Relaxed surfaces of In3AsTe3 (Cm)

Miller indices refer to the conventional cell with roughly a = 14.7 Å, b = 4.4 Å, c = 7.7 Å, beta = 98.9°. A slab's termination, or an adsorbate's site, needn't be the most stable one. Unless it was free, the lattice is the bulk crystal's, which may come from another functional.

A (010) slab (4 As, 12 In and 12 Te atoms), relaxed in r2SCAN+rVV10 with the first 14 atoms held:
28
Lattice="7.574 0 0 2.3903 14.2684 0 0 0 20.8542" pbc="T T F"
Te 3.981 2.721 9.341
Te 6.194 5.892 9.341
In 1.199 7.153 9.341
Te 8.449 9.866 9.341
In 3.491 10.614 9.341
As 3.554 13.278 9.341
In 6.011 14.205 9.341
In 0.004 0.019 11.513
Te 7.254 2.732 11.513
In 2.296 3.48 11.513
As 2.359 6.144 11.513
In 4.816 7.071 11.513
Te 5.176 9.856 11.513
Te 7.389 13.026 11.513
Te 7.687 2.523 6.275
As 2.137 6.31 6.985
Te 7.224 13.33 7.011
Te 5.031 9.883 7.125
In 7.211 0.222 7.625
In 2.116 3.797 7.59
In 4.424 7.306 7.656
In 3.229 0.172 13.199
In 8.406 7.356 13.229
In 3.311 10.931 13.265
Te 3.836 2.749 13.729
Te 6.029 6.196 13.843
As 3.333 13.444 13.869
Te 8.882 9.658 14.579

A (010) slab with O added as an adsorbate (4 As, 12 In, 1 O and 12 Te atoms), relaxed in r2SCAN+rVV10 with the first 14 atoms held:
29
Lattice="7.574 0 0 2.3903 14.2684 0 0 0 20.8542" pbc="T T F"
Te 7.687 2.523 5.025
As 2.137 6.31 5.735
Te 7.224 13.33 5.761
Te 5.031 9.883 5.875
In 2.116 3.797 6.34
In 7.211 0.222 6.375
In 4.424 7.306 6.406
Te 3.981 2.721 8.091
Te 6.194 5.892 8.091
In 1.199 7.153 8.091
Te 8.449 9.866 8.091
In 3.491 10.614 8.091
As 3.554 13.278 8.091
In 6.011 14.205 8.091
Te 7.273 2.629 9.725
As 2.363 6.122 10.236
In 2.246 3.468 10.301
Te 7.395 12.992 10.299
In 2.487 14.236 10.346
In 4.855 6.965 10.412
Te 5.024 9.812 10.427
In 2.817 10.759 11.885
In 8.343 7.101 12.038
In 3.619 0.252 12.1
Te 6.044 5.762 12.577
Te 3.34 2.811 12.774
As 3.043 13.243 12.766
O 4.802 13.165 13.019
Te 8.614 9.39 13.416

A (010) slab with O added as an adsorbate (4 As, 12 In, 1 O and 12 Te atoms), relaxed in r2SCAN+rVV10 with the first 14 atoms held:
29
Lattice="7.574 0 0 2.3903 14.2684 0 0 0 20.8542" pbc="T T F"
Te 7.687 2.523 5.025
As 2.137 6.31 5.735
Te 7.224 13.33 5.761
Te 5.031 9.883 5.875
In 2.116 3.797 6.34
In 7.211 0.222 6.375
In 4.424 7.306 6.406
Te 3.981 2.721 8.091
Te 6.194 5.892 8.091
In 1.199 7.153 8.091
Te 8.449 9.866 8.091
In 3.491 10.614 8.091
As 3.554 13.278 8.091
In 6.011 14.205 8.091
As 2.439 6.163 10.243
In 9.836 14.25 10.178
Te 5.227 9.909 10.284
In 4.907 7.07 10.383
Te 7.247 13.102 10.369
In 2.536 3.479 10.516
Te 7.493 2.639 10.767
O 3.03 12.913 11.593
In 8.542 7.459 11.953
In 3.423 0.313 12.36
In 3.663 10.872 12.374
Te 4.191 2.905 12.665
Te 6.192 6.253 12.668
Te 8.906 9.764 13.3
As 3.689 13.323 13.284

A (010) slab with O added as an adsorbate (4 As, 12 In, 1 O and 12 Te atoms), relaxed in r2SCAN+rVV10 with the first 14 atoms held:
29
Lattice="7.574 0 0 2.3903 14.2684 0 0 0 20.8542" pbc="T T F"
Te 7.687 2.523 5.025
As 2.137 6.31 5.735
Te 7.224 13.33 5.761
Te 5.031 9.883 5.875
In 2.116 3.797 6.34
In 7.211 0.222 6.375
In 4.424 7.306 6.406
Te 3.981 2.721 8.091
Te 6.194 5.892 8.091
In 1.199 7.153 8.091
Te 8.449 9.866 8.091
In 3.491 10.614 8.091
As 3.554 13.278 8.091
In 6.011 14.205 8.091
Te 7.335 2.72 9.872
Te 7.436 12.765 10.128
As 2.404 6.126 10.237
In 7.501 -0.001 10.268
In 2.346 3.445 10.403
In 4.879 7.007 10.404
Te 5.116 9.868 10.368
O 6.693 13.046 11.893
In 8.456 7.267 11.995
In 3.18 10.943 12.046
In 2.851 0.151 12.357
Te 3.957 2.604 12.478
Te 6.107 6.05 12.666
As 2.913 13.44 12.718
Te 8.738 9.617 13.291

A (010) slab with S added as an adsorbate (4 As, 12 In, 1 S and 12 Te atoms), relaxed in r2SCAN+rVV10 with the first 14 atoms held:
29
Lattice="7.574 0 0 2.3903 14.2684 0 0 0 20.8542" pbc="T T F"
Te 7.687 2.523 5.025
As 2.137 6.31 5.735
Te 7.224 13.33 5.761
Te 5.031 9.883 5.875
In 2.116 3.797 6.34
In 7.211 0.222 6.375
In 4.424 7.306 6.406
Te 3.981 2.721 8.091
Te 6.194 5.892 8.091
In 1.199 7.153 8.091
Te 8.449 9.866 8.091
In 3.491 10.614 8.091
As 3.554 13.278 8.091
In 6.011 14.205 8.091
Te 7.343 2.694 9.942
As 2.475 6.137 10.222
Te 5.197 9.827 10.255
Te 7.324 13.028 10.319
In 9.955 14.24 10.33
In 2.363 3.459 10.422
In 4.962 6.99 10.432
S 8.532 9.904 11.941
In 3.165 0.109 12.039
In 8.643 7.316 12.042
In 3.351 10.84 12.026
Te 3.799 2.675 12.648
As 3.263 13.361 12.692
Te 6.215 6.322 12.793
Te 2.195 9.079 14.017

A (010) slab with S added as an adsorbate (4 As, 12 In, 1 S and 12 Te atoms), relaxed in r2SCAN+rVV10 with the first 14 atoms held:
29
Lattice="7.574 0 0 2.3903 14.2684 0 0 0 20.8542" pbc="T T F"
Te 7.687 2.523 5.025
As 2.137 6.31 5.735
Te 7.224 13.33 5.761
Te 5.031 9.883 5.875
In 2.116 3.797 6.34
In 7.211 0.222 6.375
In 4.424 7.306 6.406
Te 3.981 2.721 8.091
Te 6.194 5.892 8.091
In 1.199 7.153 8.091
Te 8.449 9.866 8.091
In 3.491 10.614 8.091
As 3.554 13.278 8.091
In 6.011 14.205 8.091
Te 7.276 2.653 9.765
As 2.357 6.104 10.232
In 2.275 3.443 10.313
Te 7.369 13.031 10.298
In 2.482 14.261 10.318
In 4.843 6.97 10.408
Te 5.005 9.829 10.431
In 2.73 10.676 11.83
In 8.351 7.039 12.071
In 3.517 0.092 12.246
Te 6.007 5.766 12.584
As 2.692 13.147 12.728
Te 3.34 2.712 12.759
Te 8.704 9.274 13.52
S 4.749 12.716 13.592

A (010) slab with S added as an adsorbate (4 As, 12 In, 1 S and 12 Te atoms), relaxed in r2SCAN+rVV10 with the first 14 atoms held:
29
Lattice="7.574 0 0 2.3903 14.2684 0 0 0 20.8542" pbc="T T F"
Te 7.687 2.523 5.025
As 2.137 6.31 5.735
Te 7.224 13.33 5.761
Te 5.031 9.883 5.875
In 2.116 3.797 6.34
In 7.211 0.222 6.375
In 4.424 7.306 6.406
Te 3.981 2.721 8.091
Te 6.194 5.892 8.091
In 1.199 7.153 8.091
Te 8.449 9.866 8.091
In 3.491 10.614 8.091
As 3.554 13.278 8.091
In 6.011 14.205 8.091
Te 7.377 2.82 9.893
In 7.486 0.088 10.171
Te 5.252 9.872 10.241
As 2.416 6.151 10.25
Te 7.323 13.056 10.318
In 4.886 7.034 10.371
In 2.418 3.442 10.484
In 8.508 7.503 11.898
In 3.526 0.152 12.382
In 3.782 10.794 12.399
S 0.789 0.107 12.522
Te 4.013 2.815 12.635
Te 6.156 6.364 12.711
Te 8.92 9.869 13.17
As 4.393 12.889 13.845

A (010) slab with S added as an adsorbate (4 As, 12 In, 1 S and 12 Te atoms), relaxed in r2SCAN+rVV10 with the first 14 atoms held:
29
Lattice="7.574 0 0 2.3903 14.2684 0 0 0 20.8542" pbc="T T F"
Te 7.687 2.523 5.025
As 2.137 6.31 5.735
Te 7.224 13.33 5.761
Te 5.031 9.883 5.875
In 2.116 3.797 6.34
In 7.211 0.222 6.375
In 4.424 7.306 6.406
Te 3.981 2.721 8.091
Te 6.194 5.892 8.091
In 1.199 7.153 8.091
Te 8.449 9.866 8.091
In 3.491 10.614 8.091
As 3.554 13.278 8.091
In 6.011 14.205 8.091
Te 7.356 2.752 9.888
As 2.428 6.123 10.211
In 7.579 0.05 10.303
Te 5.15 9.822 10.335
Te 7.365 13.037 10.334
In 2.386 3.469 10.396
In 4.918 6.956 10.457
In 3.166 11.046 11.815
In 3.227 0.186 12.019
In 8.611 6.923 12.236
Te 3.878 2.745 12.608
Te 8.378 9.876 12.663
As 3.313 13.491 12.659
Te 6.075 6.138 12.808
S 2.144 8.277 13.964

A (010) slab (4 As, 12 In and 12 Te atoms), relaxed in r2SCAN+rVV10 with the first 14 atoms held:
28
Lattice="7.574 0 0 2.3903 14.2684 0 0 0 20.8542" pbc="T T F"
Te 7.687 2.523 5.025
As 2.137 6.31 5.735
Te 7.224 13.33 5.761
Te 5.031 9.883 5.875
In 2.116 3.797 6.34
In 7.211 0.222 6.375
In 4.424 7.306 6.406
Te 3.981 2.721 8.091
Te 6.194 5.892 8.091
In 1.199 7.153 8.091
Te 8.449 9.866 8.091
In 3.491 10.614 8.091
As 3.554 13.278 8.091
In 6.011 14.205 8.091
Te 7.343 2.723 9.893
As 2.415 6.153 10.242
In 7.573 0.012 10.305
Te 5.191 9.854 10.306
Te 7.354 13.028 10.321
In 2.356 3.475 10.414
In 4.897 7.01 10.396
In 3.218 0.171 12.003
In 8.489 7.349 11.989
In 3.304 10.952 12.005
Te 3.849 2.733 12.613
Te 6.147 6.138 12.682
As 3.311 13.462 12.661
Te 8.874 9.678 13.319

A (010) slab (4 As, 12 In and 12 Te atoms), relaxed in RPBE with the first 14 atoms held:
28
Lattice="7.8712 0 0 2.254 14.8548 0 0 0 21.0775" pbc="T T F"
Te 4.034 2.827 9.416
Te 6.309 6.253 9.416
In 1.161 7.421 9.416
Te 8.705 10.187 9.416
In 3.468 11.047 9.416
As 3.477 13.798 9.416
In 5.987 14.816 9.416
Te 7.578 2.76 11.662
In 2.341 3.619 11.662
As 2.35 6.371 11.662
In 4.86 7.389 11.662
Te 5.161 10.254 11.662
Te 7.436 13.68 11.662
In 2.288 14.848 11.662
Te 0.406 2.42 6.047
As 2.139 6.515 7.018
Te 7.324 14.077 7.027
Te 4.985 10.267 7.123
In 2.208 3.91 7.534
In 7.586 0.229 7.614
In 4.456 7.625 7.677
In 3.329 0.198 13.401
In 8.713 7.656 13.463
In 3.335 11.338 13.544
Te 3.857 2.84 13.955
Te 6.197 6.649 14.05
As 3.266 13.942 14.06
Te 1.533 9.847 15.031

A (010) slab with N added as an adsorbate (4 As, 12 In, 1 N and 12 Te atoms, net moment 1 μB), relaxed in RPBE with the first 14 atoms held:
29
Lattice="7.8712 0 0 2.254 14.8548 0 0 0 21.0775" pbc="T T F"
Te 0.406 2.42 4.797
As 2.139 6.515 5.768
Te 7.324 14.077 5.777
Te 4.985 10.267 5.873
In 2.208 3.91 6.284
In 7.586 0.229 6.364
In 4.456 7.625 6.427
Te 4.034 2.827 8.166
Te 6.309 6.253 8.166
In 1.161 7.421 8.166
Te 8.705 10.187 8.166
In 3.468 11.047 8.166
As 3.477 13.798 8.166
In 5.987 14.816 8.166
Te 7.679 2.763 9.962
In 0.023 0.002 10.43
As 2.433 6.307 10.366
Te 7.411 13.662 10.44
Te 5.035 10.286 10.523
In 2.445 3.513 10.572
In 4.998 7.334 10.572
N 2.034 6.825 12.036
In 3.363 0.182 12.195
In 3.203 11.452 12.361
In 8.393 8.081 12.749
As 3.25 14.064 12.846
Te 3.861 2.799 12.892
Te 5.951 6.833 13.155
Te 9.08 10.444 14.004

A (010) slab (4 As, 12 In and 12 Te atoms), relaxed in RPBE with the first 14 atoms held:
28
Lattice="7.8712 0 0 2.254 14.8548 0 0 0 21.0775" pbc="T T F"
Te 0.406 2.42 4.797
As 2.139 6.515 5.768
Te 7.324 14.077 5.777
Te 4.985 10.267 5.873
In 2.208 3.91 6.284
In 7.586 0.229 6.364
In 4.456 7.625 6.427
Te 4.034 2.827 8.166
Te 6.309 6.253 8.166
In 1.161 7.421 8.166
Te 8.705 10.187 8.166
In 3.468 11.047 8.166
As 3.477 13.798 8.166
In 5.987 14.816 8.166
Te 7.631 2.734 9.992
As 2.421 6.39 10.388
Te 5.168 10.271 10.434
In 2.27 14.827 10.438
In 2.368 3.603 10.541
In 4.967 7.34 10.544
Te 7.388 13.671 10.458
In 3.301 0.181 12.193
In 8.81 7.632 12.228
In 3.329 11.344 12.295
As 3.229 13.95 12.841
Te 3.781 2.816 12.852
Te 6.315 6.593 12.893
Te 1.553 9.843 13.802

A (010) slab with O added as an adsorbate (4 As, 12 In, 1 O and 12 Te atoms), relaxed in RPBE with the first 14 atoms held:
29
Lattice="7.8712 0 0 2.254 14.8548 0 0 0 21.0775" pbc="T T F"
Te 0.406 2.42 4.797
As 2.139 6.515 5.768
Te 7.324 14.077 5.777
Te 4.985 10.267 5.873
In 2.208 3.91 6.284
In 7.586 0.229 6.364
In 4.456 7.625 6.427
Te 4.034 2.827 8.166
Te 6.309 6.253 8.166
In 1.161 7.421 8.166
Te 8.705 10.187 8.166
In 3.468 11.047 8.166
As 3.477 13.798 8.166
In 5.987 14.816 8.166
Te 7.617 2.777 9.725
In 0.055 0.067 10.449
As 2.396 6.342 10.351
In 2.322 3.576 10.467
In 4.963 7.232 10.54
Te 5.156 10.184 10.479
Te 7.419 13.727 10.463
In 3.32 0.237 12.191
In 8.797 7.268 12.356
In 3.309 10.538 12.528
Te 3.641 2.921 12.846
Te 6.211 6.493 12.943
As 3.15 14.238 13.002
O 2.961 12.473 13.12
Te 1.853 9.053 14.29

A (010) slab with O added as an adsorbate (4 As, 12 In, 1 O and 12 Te atoms), relaxed in RPBE with the first 14 atoms held:
29
Lattice="7.8712 0 0 2.254 14.8548 0 0 0 21.0775" pbc="T T F"
Te 0.406 2.42 4.797
As 2.139 6.515 5.768
Te 7.324 14.077 5.777
Te 4.985 10.267 5.873
In 2.208 3.91 6.284
In 7.586 0.229 6.364
In 4.456 7.625 6.427
Te 4.034 2.827 8.166
Te 6.309 6.253 8.166
In 1.161 7.421 8.166
Te 8.705 10.187 8.166
In 3.468 11.047 8.166
As 3.477 13.798 8.166
In 5.987 14.816 8.166
Te 7.615 2.927 9.956
In 7.764 0.169 10.225
As 2.448 6.384 10.373
Te 5.164 10.261 10.431
In 4.991 7.349 10.539
Te 7.403 13.709 10.511
In 2.41 3.601 10.554
O 3.575 14.458 11.71
In 8.902 7.528 12.318
In 3.492 0.127 12.537
In 3.672 11.059 12.735
Te 3.727 2.87 12.922
Te 6.32 6.694 12.93
As 3.579 13.707 13.42
Te 1.928 9.417 14.15

A (010) slab with O added as an adsorbate (4 As, 12 In, 1 O and 12 Te atoms), relaxed in RPBE with the first 14 atoms held:
29
Lattice="7.8712 0 0 2.254 14.8548 0 0 0 21.0775" pbc="T T F"
Te 0.406 2.42 4.797
As 2.139 6.515 5.768
Te 7.324 14.077 5.777
Te 4.985 10.267 5.873
In 2.208 3.91 6.284
In 7.586 0.229 6.364
In 4.456 7.625 6.427
Te 4.034 2.827 8.166
Te 6.309 6.253 8.166
In 1.161 7.421 8.166
Te 8.705 10.187 8.166
In 3.468 11.047 8.166
As 3.477 13.798 8.166
In 5.987 14.816 8.166
Te 7.59 2.685 9.959
Te 7.483 13.37 10.232
As 2.394 6.349 10.382
In 10.077 14.772 10.404
In 2.321 3.559 10.513
Te 5.088 10.247 10.482
In 4.942 7.303 10.552
O 6.752 13.685 12.027
In 8.798 7.547 12.262
In 3.235 11.289 12.361
In 2.936 0.136 12.541
Te 3.804 2.732 12.764
Te 6.279 6.543 12.901
As 2.849 13.876 12.901
Te 1.579 9.687 13.906

A (010) slab with CO added as an adsorbate (4 As, 1 C, 12 In, 1 O and 12 Te atoms), relaxed in RPBE with the first 14 atoms held:
30
Lattice="7.8712 0 0 2.254 14.8548 0 0 0 21.0775" pbc="T T F"
Te 0.406 2.42 4.797
As 2.139 6.515 5.768
Te 7.324 14.077 5.777
Te 4.985 10.267 5.873
In 2.208 3.91 6.284
In 7.586 0.229 6.364
In 4.456 7.625 6.427
Te 4.034 2.827 8.166
Te 6.309 6.253 8.166
In 1.161 7.421 8.166
Te 8.705 10.187 8.166
In 3.468 11.047 8.166
As 3.477 13.798 8.166
In 5.987 14.816 8.166
Te 7.624 2.725 9.984
As 2.416 6.384 10.387
Te 5.169 10.266 10.431
In 2.277 14.82 10.44
In 2.359 3.594 10.535
In 4.964 7.337 10.541
Te 7.389 13.675 10.453
In 8.808 7.632 12.224
In 3.341 0.152 12.259
In 3.334 11.339 12.294
As 3.227 13.942 12.841
Te 3.738 2.825 12.868
Te 6.308 6.618 12.903
Te 1.582 9.826 13.816
C 6.992 14.166 14.793
O 7.403 13.974 15.835

A (010) slab with H added as an adsorbate (4 As, 1 H, 12 In and 12 Te atoms), relaxed in RPBE with the first 14 atoms held:
29
Lattice="7.8712 0 0 2.254 14.8548 0 0 0 21.0775" pbc="T T F"
Te 0.406 2.42 4.797
As 2.139 6.515 5.768
Te 7.324 14.077 5.777
Te 4.985 10.267 5.873
In 2.208 3.91 6.284
In 7.586 0.229 6.364
In 4.456 7.625 6.427
Te 4.034 2.827 8.166
Te 6.309 6.253 8.166
In 1.161 7.421 8.166
Te 8.705 10.187 8.166
In 3.468 11.047 8.166
As 3.477 13.798 8.166
In 5.987 14.816 8.166
Te 7.611 2.742 10.098
As 2.392 6.356 10.378
In 10.08 14.823 10.359
In 4.939 7.292 10.537
Te 5.137 10.224 10.455
Te 7.361 13.771 10.514
In 2.383 3.55 10.553
In 8.762 7.524 12.24
In 3.224 11.111 12.319
As 3.578 13.76 12.491
In 3.864 0.281 12.865
Te 6.258 6.517 12.896
Te 3.631 3.106 13.016
H 2.591 14.089 13.621
Te 1.489 9.703 13.9

A (010) slab with H added as an adsorbate (4 As, 1 H, 12 In and 12 Te atoms, net moment 1 μB), relaxed in RPBE with the first 14 atoms held:
29
Lattice="7.8712 0 0 2.254 14.8548 0 0 0 21.0775" pbc="T T F"
Te 0.406 2.42 4.797
As 2.139 6.515 5.768
Te 7.324 14.077 5.777
Te 4.985 10.267 5.873
In 2.208 3.91 6.284
In 7.586 0.229 6.364
In 4.456 7.625 6.427
Te 4.034 2.827 8.166
Te 6.309 6.253 8.166
In 1.161 7.421 8.166
Te 8.705 10.187 8.166
In 3.468 11.047 8.166
As 3.477 13.798 8.166
In 5.987 14.816 8.166
Te 7.599 2.732 10.023
As 2.389 6.352 10.374
In 10.07 14.821 10.356
In 2.362 3.542 10.549
In 4.935 7.287 10.539
Te 5.14 10.218 10.452
Te 7.359 13.751 10.498
In 8.766 7.536 12.229
In 3.234 11.13 12.31
As 3.601 13.775 12.467
In 3.916 0.243 12.902
Te 6.269 6.516 12.889
Te 3.554 3.06 13.027
H 2.636 14.105 13.612
Te 1.492 9.72 13.883

A (010) slab with H added as an adsorbate (4 As, 1 H, 12 In and 12 Te atoms), relaxed in RPBE with the first 14 atoms held:
29
Lattice="7.8712 0 0 2.254 14.8548 0 0 0 21.0775" pbc="T T F"
Te 0.406 2.42 4.797
As 2.139 6.515 5.768
Te 7.324 14.077 5.777
Te 4.985 10.267 5.873
In 2.208 3.91 6.284
In 7.586 0.229 6.364
In 4.456 7.625 6.427
Te 4.034 2.827 8.166
Te 6.309 6.253 8.166
In 1.161 7.421 8.166
Te 8.705 10.187 8.166
In 3.468 11.047 8.166
As 3.477 13.798 8.166
In 5.987 14.816 8.166
Te 7.888 2.652 10.203
As 2.431 6.518 10.443
Te 5.2 10.377 10.443
In 4.991 7.441 10.541
Te 7.334 13.645 10.471
In 2.284 14.587 10.514
In 2.737 3.768 10.708
H 7.274 2.95 11.737
In 8.79 7.81 12.244
In 3.373 0.099 12.361
In 3.385 11.333 12.394
Te 6.32 6.703 12.916
Te 3.969 2.706 13.034
As 3.256 13.932 12.955
Te 1.646 9.885 13.966

A (010) slab with H added as an adsorbate (4 As, 1 H, 12 In and 12 Te atoms), relaxed in RPBE with the first 14 atoms held:
29
Lattice="7.8712 0 0 2.254 14.8548 0 0 0 21.0775" pbc="T T F"
Te 0.406 2.42 4.797
As 2.139 6.515 5.768
Te 7.324 14.077 5.777
Te 4.985 10.267 5.873
In 2.208 3.91 6.284
In 7.586 0.229 6.364
In 4.456 7.625 6.427
Te 4.034 2.827 8.166
Te 6.309 6.253 8.166
In 1.161 7.421 8.166
Te 8.705 10.187 8.166
In 3.468 11.047 8.166
As 3.477 13.798 8.166
In 5.987 14.816 8.166
Te 7.616 2.671 10.242
In 2.344 3.643 10.436
As 2.411 6.405 10.391
Te 7.42 13.707 10.408
In 4.962 7.361 10.532
Te 5.111 10.282 10.481
In 2.349 14.725 10.494
H 5.188 2.77 12.225
In 8.778 7.574 12.267
In 3.229 11.278 12.373
In 5.813 14.531 12.742
Te 3.643 2.739 12.9
Te 6.269 6.546 12.888
As 3.146 13.861 12.926
Te 1.565 9.695 13.923
